Relaxed structures: MnMo on amorphous SiO2

The learned potential PET-MAD made the oxide and the electrode by melting and quenching. DFT then relaxed the atoms toward forces of 0.1 eV/Å.

A periodic stack of oxide and electrode (Mn44Mo44O68Si34), relaxed in r2SCAN:
190
Lattice="10.5 0 0 0 10.5 0 0 0 25.0122" pbc="T T T"
O 9.383 2.803 0.308
Si 6.962 4.823 0.273
Si 4.136 5.912 0.271
O 3.294 4.534 0.538
O 5.666 5.666 0.641
O 5.723 9.663 0.588
O 8.264 10.089 0.566
Si 0.596 7.09 0.714
O 0.924 5.502 0.827
O 9.481 7.199 0.819
Si 4.371 0.062 0.878
O 1.289 2.865 1.255
O 3.619 7 1.312
Si 1.925 4.368 1.392
O 8.035 5.01 1.471
O 3.254 9.587 1.488
Si 10.253 2.441 1.614
O 1.313 7.925 1.906
O 10.036 0.869 2.029
O 4.487 1.279 1.95
Si 8.668 6.41 1.975
Si 8.546 0.163 2.063
Si 2.903 8.164 2.151
O 7.553 1.409 2.353
O 7.419 7.292 2.479
O 9.738 3.408 2.806
O 2.126 4.578 2.995
O 5.862 3.215 3.209
O 9.776 6.272 3.166
O 8.259 9.595 3.261
Si 4.684 2.032 3.376
Si 6.995 2.097 3.705
O 3.378 8.097 3.679
Si 7.446 8.255 3.779
O 3.267 2.474 4.028
O 5.763 1.158 4.329
Si 2.192 3.682 4.34
O 5.945 8.418 4.307
Si 9.593 3.425 4.412
O 8.271 2.456 4.667
O 0.675 3.157 4.849
Si 9.567 6.429 4.771
O 8.338 7.497 4.931
Si 4.464 7.989 4.896
O 9.039 4.842 5.075
O 4.447 6.47 5.488
O 2.642 4.587 5.588
O 0.268 6.694 5.757
O 4.106 9.094 6.001
Si 3.873 5.33 6.568
Mo 8.194 4.906 7.173
Mo 6.728 2.95 7.536
Mo 1.494 3.723 7.535
Mo 6.633 10.337 7.487
Mo 0.406 6.513 7.79
Mo 4.057 9.674 7.847
Mo 3.146 1.702 7.921
Mo 9.155 10.41 7.87
Mo 7.736 7.916 8.131
Mn 4.51 3.776 8.176
Mn 9.296 3.524 8.387
Mo 6.012 5.874 8.599
Mo 1.356 10.134 8.7
Mn 0.295 1.81 8.789
Mn 2.057 7.869 8.802
Mo 2.995 5.668 8.941
Mn 8.161 1.56 8.976
Mn 9.941 8.232 9.11
Mn 4.707 7.896 9.378
Mo 5.154 1.805 9.647
Mn 7.087 3.827 9.658
Mo 8.947 5.705 9.736
Mn 2.614 2.936 9.76
Mn 0.758 4.325 9.754
Mo 6.46 9.97 9.869
Mn 7.527 7.795 10.405
Mn 0.848 6.746 10.451
Mo 3.38 10.085 10.482
Mn 4.562 4.389 10.571
Mo 9.548 10.313 10.551
Mn 1.157 1.222 10.752
Mn 3.162 7.416 10.827
Mn 6.094 5.907 10.939
Mo 9.439 2.986 10.994
Mn 1.188 8.987 11.072
Mn 7.539 1.329 11.177
Mn 2.416 5.032 11.365
Mn 9.486 7.594 11.549
Mn 3.462 2.039 11.595
Mn 5.398 8.289 11.563
Mo 6.023 3.054 11.915
Mn 0.141 5.245 11.998
Mo 8.19 5.068 12.197
Mn 1.333 3.01 12.283
Mo 4.985 0.35 12.511
Mn 9.792 1.207 12.586
Mo 7.555 9.864 12.634
Mo 4.314 6.254 12.733
Mn 1.565 7.003 12.832
Mn 3.229 8.68 12.808
Mo 1.919 0.272 12.929
Mn 3.831 3.759 12.863
Mn 6.999 7.044 12.959
Mo 10.066 9.291 13.279
Mn 6.092 4.741 13.664
Mn 9.648 6.848 13.738
Mo 7.967 2.611 13.835
Mn 2.011 4.988 13.752
Mn 10.223 4.228 13.929
Mn 5.265 8.482 13.88
Mn 0.321 1.992 14.37
Mo 3.039 2.167 14.501
Mn 1.485 8.589 14.513
Mn 5.476 2.606 14.597
Mo 7.739 8.282 14.843
Mn 3.549 9.913 14.813
Mo 6.191 0.246 14.905
Mn 3.971 4.72 15.003
Mo 8.205 5.411 15.036
Mn 3.276 7.061 14.953
Mo 8.958 0.42 15.144
Mn 5.707 6.52 15.091
Mo 0.713 6.239 15.405
Mn 9.141 3.183 15.725
Mo 1.292 0.452 15.81
Mo 1.445 3.568 16.106
Mo 6.363 4.078 16.202
Mo 9.92 8.664 16.16
Mo 5.123 8.609 16.393
Mo 4.279 0.804 16.52
Mo 7.414 1.721 16.664
Mo 2.338 8.388 16.707
Mn 3.93 3.59 16.773
Mo 4.434 6.011 17.193
Mo 7.106 6.918 17.152
Mo 7.517 9.394 17.288
Mn 2.466 1.848 17.413
Mo 2.124 5.72 17.485
O 7.466 0.717 18.485
O 9.751 1.508 19.307
O 2.216 1.579 19.449
O 6.853 6.738 19.525
Si 7.299 8.37 19.529
Si 8.199 1.306 19.794
O 1.81 5.6 19.841
O 4.922 2.134 19.9
Si 0.634 1.736 20.062
O 7.485 2.726 20.133
O 5.705 4.644 20.46
Si 3.476 1.878 20.556
O 0.541 3.274 20.612
O 6.259 9.211 20.612
Si 6.014 3.075 20.682
O 8.466 8.396 20.792
Si 1.757 4.273 20.928
Si 6.636 5.892 20.898
O 3.041 3.33 21.148
O 8.11 0.461 21.192
O 0.718 0.601 21.183
Si 1.991 6.619 21.195
O 3.495 7.146 21.251
O 8.05 5.319 21.451
O 0.987 7.805 21.569
Si 7.544 9.477 21.617
O 3.635 0.777 21.716
O 5.925 6.827 22.028
O 1.71 5.321 22.171
O 5.82 2.819 22.284
Si 4.487 7.394 22.517
Si 0.567 0.268 22.74
Si 8.797 5.491 22.877
O 9.435 6.943 22.945
Si 0.119 7.996 22.948
O 4.344 8.972 22.917
O 8.248 2.509 23.011
O 10.047 9.528 22.974
Si 3.516 10.367 23.061
O 9.928 4.351 23.202
O 7.291 9.225 23.219
O 1.939 10.118 23.257
O 0.226 1.69 23.431
Si 6.736 2.439 23.553
Si 9.633 2.845 23.73
O 4.012 6.483 23.772
O 6.486 0.946 24.008
O 7.63 5.442 23.968
O 1.016 7.677 24.271
O 3.918 0.63 24.433
Si 6.966 10.042 24.599
O 6.505 3.329 24.882

A periodic stack of oxide and electrode (Mn44Mo44O68Si34), relaxed in r2SCAN:
190
Lattice="10.5 0 0 0 10.5 0 0 0 26.7638" pbc="T T T"
O 2.097 6.898 0.15
Si 7.311 8.585 0.157
O 6.792 7.1 0.592
Si 3.123 8.027 0.691
O 5.104 5.01 0.839
Si 4.761 3.438 0.994
O 8.848 3.609 1.014
O 6.219 2.724 1.145
Si 10.292 4.363 1.143
O 1.068 3.376 1.297
Si 5.633 6.393 1.493
O 4.346 7.379 1.542
O 7.447 9.484 1.479
O 2.357 9.064 1.656
Si 7.669 2.879 1.876
O 1.92 1.126 2.187
O 8.188 1.41 2.239
O 3.68 3.184 2.187
Si 2.117 2.722 2.34
O 10.202 5.33 2.44
Si 8.101 10.361 2.646
Si 2.367 10.197 2.792
O 6.254 6.081 2.972
O 9.585 9.858 2.984
O 7.413 3.714 3.241
O 3.851 10.447 3.431
O 1.674 3.23 3.805
O 10.367 7.53 3.842
Si 10.056 5.964 3.916
Si 7.079 5.108 3.983
O 1.41 9.685 3.998
O 7.204 10.154 3.964
Si 10.405 9.107 4.157
O 8.517 5.743 4.445
O 0.671 5.327 4.922
Si 3.976 0.272 5.015
Si 1.88 4.249 5.028
O 3.388 4.809 5.114
O 6.18 4.753 5.33
O 5.446 0.851 5.431
O 2.821 1.316 5.4
Si 6.797 10.424 5.486
O 4.781 6.87 5.576
O 9.793 9.346 5.636
O 3.766 9.364 5.787
Si 4.637 5.299 6.129
O 6.346 8.991 6.126
O 8.027 0.652 6.305
O 0.219 1.126 6.278
Si 4.873 8.295 6.278
O 1.611 3.375 6.412
Si 1.704 1.721 6.498
Si 9.59 10.496 6.831
Mo 6.884 4.067 7.318
O 2.274 1.249 7.919
Mn 7.71 1.925 7.949
O 4.525 8.085 7.852
Mo 8.814 6.02 8.149
Mo 1.946 4.59 8.427
Mo 5.416 1.981 8.627
Mo 4.795 4.572 8.648
Mo 9.193 3.537 8.899
Mo 3.058 6.89 9.018
Mo 6.129 7.2 9.049
Mo 4.105 9.795 9.143
Mo 0.846 8.357 9.218
Mo 0.753 0.772 9.315
Mo 9.043 9.97 9.349
Mo 3.126 1.974 9.829
Mn 7.323 5.297 9.787
Mo 0.268 5.795 9.782
Mn 8.589 7.57 9.822
Mn 6.867 0.756 10.027
Mn 6.884 3.162 10.082
Mn 6.789 9.189 10.395
Mn 8.866 1.683 10.53
Mn 2.69 4.576 10.535
Mn 2.326 9.716 10.618
Mo 0.683 3.008 10.771
Mn 4.625 5.889 10.804
Mn 4.56 8.385 10.873
Mn 4.845 3.467 10.995
Mn 10.356 0.007 11.414
Mo 4.863 0.47 11.384
Mn 8.934 3.884 11.366
Mn 6.614 7.065 11.43
Mn 0.054 8.176 11.362
Mo 2.419 7.263 11.546
Mn 2.047 1.054 11.901
Mo 8.789 6.162 11.894
Mn 8.479 8.604 12.171
Mn 7.776 0.199 12.302
Mo 0.763 5.492 12.433
Mo 7.02 2.429 12.475
Mn 3.835 2.488 12.604
Mo 6.287 4.837 12.597
Mn 6.117 8.934 12.698
Mn 4.777 6.999 12.927
Mn 3.689 9.261 12.942
Mn 1.491 3.204 13.021
Mo 3.353 4.924 13.023
Mn 1.472 9.405 13.02
Mo 9.905 1.788 13.077
Mn 9.935 10.008 13.745
Mo 9.165 4.323 13.92
Mo 5.424 0.414 14.04
Mo 10.336 7.394 13.973
Mo 7.361 6.743 14.21
Mo 2.489 0.98 14.257
Mn 5.104 3.003 14.311
Mo 2.626 7.348 14.415
Mo 7.819 9.338 14.646
Mn 4.797 5.456 14.795
Mn 1.02 5.109 14.924
Mo 7.823 1.481 14.987
Mn 0.79 2.803 15.11
Mn 3.043 3.53 15.128
Mo 5.245 8.211 15.067
Mn 1.378 9.364 15.325
Mo 6.877 4.141 15.57
Mn 9.124 6.05 15.885
Mn 3.672 9.823 15.861
Mn 9.789 8.675 16.026
Mo 10.146 0.863 16.055
Mn 3.001 5.809 16.34
Mo 5.08 1.731 16.393
Mn 0.947 7.045 16.449
Mo 9.531 3.644 16.526
Mn 6.197 10.125 16.585
Mn 5.367 6.364 16.671
Mn 7.468 7.864 16.746
Mo 2.23 1.435 16.81
Mn 1.494 4.105 17.011
Mn 2.987 8.013 16.959
Mo 4.195 3.971 17.066
Mo 7.433 2.238 17.305
Mo 8.457 9.97 17.542
Mo 7.479 5.571 17.563
Mn 9.653 7.25 17.669
Mo 5.504 8.424 17.91
Mo 1.204 9.475 17.915
Mn 0.55 2.451 18.005
Mo 3.777 10.461 18.139
O 7.878 5.09 19.436
Si 9.706 8.807 19.486
O 9.682 7.06 19.598
O 2.2 10.471 19.681
O 0.75 2.243 20.066
Si 9.063 5.724 20.297
O 10.377 4.763 20.472
Si 1.634 0.978 20.787
Si 0.032 3.317 21.125
O 9.532 8.94 21.128
O 9.071 2.767 21.426
O 2.803 1.791 21.606
O 8.521 6.104 21.764
O 0.61 0.352 21.906
O 6.569 2.568 22.112
O 8.423 0.438 22.336
Si 9.758 10.009 22.287
Si 8.083 1.989 22.415
O 6.121 7.147 22.421
O 0.919 3.31 22.484
O 3.318 6.953 22.539
O 3.313 4.307 22.702
Si 2.476 2.911 22.75
Si 7.454 6.343 22.921
Si 4.751 7.381 23.25
O 6.935 4.941 23.522
Si 6.644 3.372 23.566
Si 3.189 5.663 23.586
O 9.822 9.32 23.75
O 4.75 8.885 23.814
O 8.05 2.586 23.959
O 8.194 7.211 24.061
O 2.796 2.282 24.205
O 5.351 3.055 24.432
O 4.548 6.179 24.389
O 1.972 5.508 24.635
Si 9.357 8.114 24.729
O 0.214 7.317 25.043
Si 4.168 2.163 25.062
O 4.581 0.622 25.156
Si 4.803 9.544 25.289
Si 1.105 6.232 25.814
O 6.241 9.28 25.943
O 8.734 8.577 26.154
O 3.657 8.87 26.191
O 3.95 2.809 26.514
O 0.099 5.213 26.565

A periodic stack of oxide and electrode (Mn44Mo44O68Si34), relaxed in r2SCAN:
190
Lattice="10.5 0 0 0 10.5 0 0 0 27.7163" pbc="T T T"
O 4.752 1.412 0.06
Si 9.296 7.612 0.966
O 7.824 8.305 1.002
O 2.853 0.173 1.229
Si 6.309 8.822 1.163
O 10.246 8.823 1.43
Si 5.318 1.301 1.561
O 6.103 10.386 1.714
O 9.637 6.34 1.943
O 5.952 2.74 2.096
O 5.707 7.756 2.208
O 0.736 0.51 2.351
Si 2.333 0.785 2.72
O 4.027 1.659 2.682
Si 10.247 9.822 2.676
O 3.71 4.42 2.783
O 1.693 6.194 2.859
Si 4.687 3.174 3.092
Si 0.126 5.804 3.127
O 8.785 10.428 3.125
O 0.148 4.197 3.336
O 1.847 2.157 3.633
Si 2.972 5.614 3.68
Si 5.53 7.402 3.741
O 2.866 10.122 3.766
O 4.064 6.777 3.917
O 0.273 9.01 3.993
Si 0.522 2.898 4.245
O 9.585 2.129 4.319
O 6.624 6.387 4.428
Si 8.659 0.82 4.491
O 10.072 6.461 4.495
O 5.179 3.38 4.598
O 5.742 8.771 4.588
O 7.093 1.122 4.836
O 2.495 5.144 5.138
Si 3.12 10.177 5.361
O 4.303 0.835 5.486
Si 0.188 9.502 5.519
O 9.393 10.473 5.694
O 0.909 3.233 5.823
Si 5.88 1.008 5.936
Si 6.845 6.206 6.035
O 1.583 10.226 5.961
Si 9.964 6.597 6.089
Si 5.068 3.632 6.206
Si 5.425 8.823 6.187
O 3.801 8.924 6.189
O 8.407 6.202 6.444
Si 1.938 4.402 6.545
O 5.945 4.959 6.531
O 10.314 8.202 6.474
O 3.543 3.543 6.734
O 5.9 2.364 6.833
O 0.544 5.668 6.815
O 6.178 7.515 6.816
O 6.179 10.144 6.773
Mo 0.188 2.523 8.137
Mo 10.336 9.269 8.589
Mo 2.862 2.748 8.847
Mo 1.156 5.232 8.931
Mo 6.588 8.144 9.102
Mn 1.031 0.834 9.325
Mo 8.099 3.218 9.262
Mo 5.409 2.761 9.549
Mo 6.549 0.351 9.636
Mo 5.09 5.796 9.757
Mo 4.217 8.403 9.765
Mn 3.408 0.541 9.98
Mo 8.694 6.14 10.044
Mn 0.195 7.549 9.974
Mn 8.589 8.929 10.025
Mn 2.004 9.173 10.033
Mo 9.215 1.053 10.144
Mn 0.41 3.251 10.274
Mn 2.287 6.66 10.266
Mo 3.136 4.312 10.743
Mn 8.853 3.739 11.22
Mn 5.543 9.666 11.284
Mn 0.309 5.517 11.438
Mn 4.526 1.838 11.518
Mo 6.107 4.366 11.531
Mo 6.742 7.263 11.498
Mo 0.195 9.913 11.487
Mo 2.009 1.908 11.703
Mo 7.108 1.833 11.773
Mn 9.352 7.611 12.006
Mo 4.268 6.715 12.123
Mo 7.707 9.743 12.334
Mo 3.435 9.827 12.286
Mo 1.234 7.848 12.46
Mn 8.465 5.569 12.596
Mo 9.938 1.669 12.685
Mn 2.205 5.672 12.783
Mn 0.162 4.03 12.991
Mn 3.756 4.011 13.14
Mn 5.613 0.453 13.371
Mn 3.628 1.62 13.741
Mn 5.694 2.942 13.702
Mn 6.264 5.617 13.693
Mo 8.197 3.61 13.841
Mn 5.571 8.242 13.78
Mn 7.938 7.438 13.884
Mo 1.516 10.465 13.937
Mn 10.199 6.278 14.025
Mo 9.532 9.554 14.096
Mn 1.61 2.793 14.178
Mo 3.097 7.901 14.335
Mo 7.732 1.223 14.496
Mn 1.902 5.204 14.832
Mn 4.319 5.831 14.91
Mn 10.205 1.645 15.121
Mn 0.882 7.974 15.123
Mo 4.159 10.161 15.185
Mn 10.391 3.946 15.408
Mo 6.879 9.454 15.421
Mn 5.467 1.619 15.606
Mo 3.751 3.415 15.592
Mn 6.242 4.131 15.641
Mn 8.55 5.421 15.636
Mn 9.077 7.888 15.873
Mn 2.132 1.225 15.963
Mo 6.572 6.817 16.023
Mn 0.421 9.92 16.313
Mn 0.175 6.103 16.414
Mn 4.53 7.917 16.415
Mn 8.505 2.986 16.521
Mn 2.43 6.757 16.611
Mn 2.432 9.329 16.706
Mo 8.747 0.154 16.853
Mo 1.783 3.919 17.145
Mn 6.878 1.75 17.224
Mn 3.666 1.311 17.352
Mo 0.145 1.954 17.382
Mo 4.402 5.437 17.434
Mo 5.469 10.113 17.617
Mn 5.123 2.985 17.684
Mo 7.089 4.548 17.808
Mn 8.611 6.616 17.813
Mo 0.29 8.007 17.892
Mo 9.868 4.597 17.996
Mo 7.727 8.795 18.329
Mo 3.637 8.235 18.483
Mo 6.04 7.002 18.644
Mo 2.002 6.113 18.712
O 7.752 9.412 20.197
Si 0.182 8.538 20.429
O 0.153 10.167 20.86
O 6.777 7.126 21.016
O 1.648 8.137 21.168
O 9.475 7.88 21.435
Si 7.92 8.352 21.379
O 2.564 5.753 21.624
O 5.1 5.13 21.756
O 4.261 7.672 21.789
Si 5.555 6.676 22.005
O 0.8 1.919 22.082
Si 2.668 7.337 22.064
Si 0.334 0.369 22.278
O 3.071 3.292 22.288
Si 3.643 4.785 22.397
O 7.438 8.856 22.864
Si 1.68 2.884 23.029
O 9.566 0.219 23.355
O 1.33 10.089 23.372
O 0.867 4.23 23.503
O 6.056 6.811 23.538
O 2.378 7.435 23.661
O 3.758 5.271 23.961
Si 6.784 8.124 24.151
O 2.075 2.125 24.401
Si 0.099 10.06 24.474
Si 2.99 6.445 24.8
O 5.677 9.028 24.933
Si 0.579 4.781 25.02
O 9.849 5.846 24.982
O 10.292 8.586 25.055
O 7.889 7.627 25.218
O 1.825 5.659 25.607
Si 9.429 7.307 25.578
O 0.294 0.646 25.682
Si 1.211 1.995 25.762
O 3.864 7.339 25.835
O 0.398 3.416 25.928
Si 4.634 8.742 26.149
O 3.567 9.954 26.411
O 2.267 1.768 26.958
O 9.607 7.175 27.176
Si 3.314 0.66 27.478
O 5.507 8.638 27.507
